Relaxed crystal structures

RbMnBr3 (P63/mmc), relaxed in r2SCAN+U:
{"group": "P6_3/mmc", "cell": {"a": 7.54, "c": 6.526}, "sites": [["Rb", "2c", "1/3", "2/3", 0.25], ["Mn", "2a", 0, 0, 0], ["Br", "6h", 0.8357, 0.6714, 0.25]]}

Rb2MnBr5 (P4/mmm), relaxed in r2SCAN+U:
{"group": "P4/mmm", "cell": {"a": 7.336, "c": 5.377}, "sites": [["Rb", "2e", 0, 0.5, 0.5], ["Mn", "1a", 0, 0, 0], ["Br", "1b", 0, 0, 0.5], ["Br", "4j", 0.2415, 0.2415, 0]]}

K2MnBr5 (P4/mmm), relaxed in r2SCAN+U:
{"group": "P4/mmm", "cell": {"a": 7.284, "c": 5.175}, "sites": [["K", "2e", 0, 0.5, 0.5], ["Mn", "1a", 0, 0, 0], ["Br", "1b", 0, 0, 0.5], ["Br", "4j", 0.2466, 0.2466, 0]]}

Rb2MnBr5 (P4/mmm), relaxed in r2SCAN:
{"group": "P4/mmm", "cell": {"a": 7.325, "c": 5.355}, "sites": [["Rb", "2e", 0, 0.5, 0.5], ["Mn", "1a", 0, 0, 0], ["Br", "1b", 0, 0, 0.5], ["Br", "4j", 0.2395, 0.2395, 0]]}
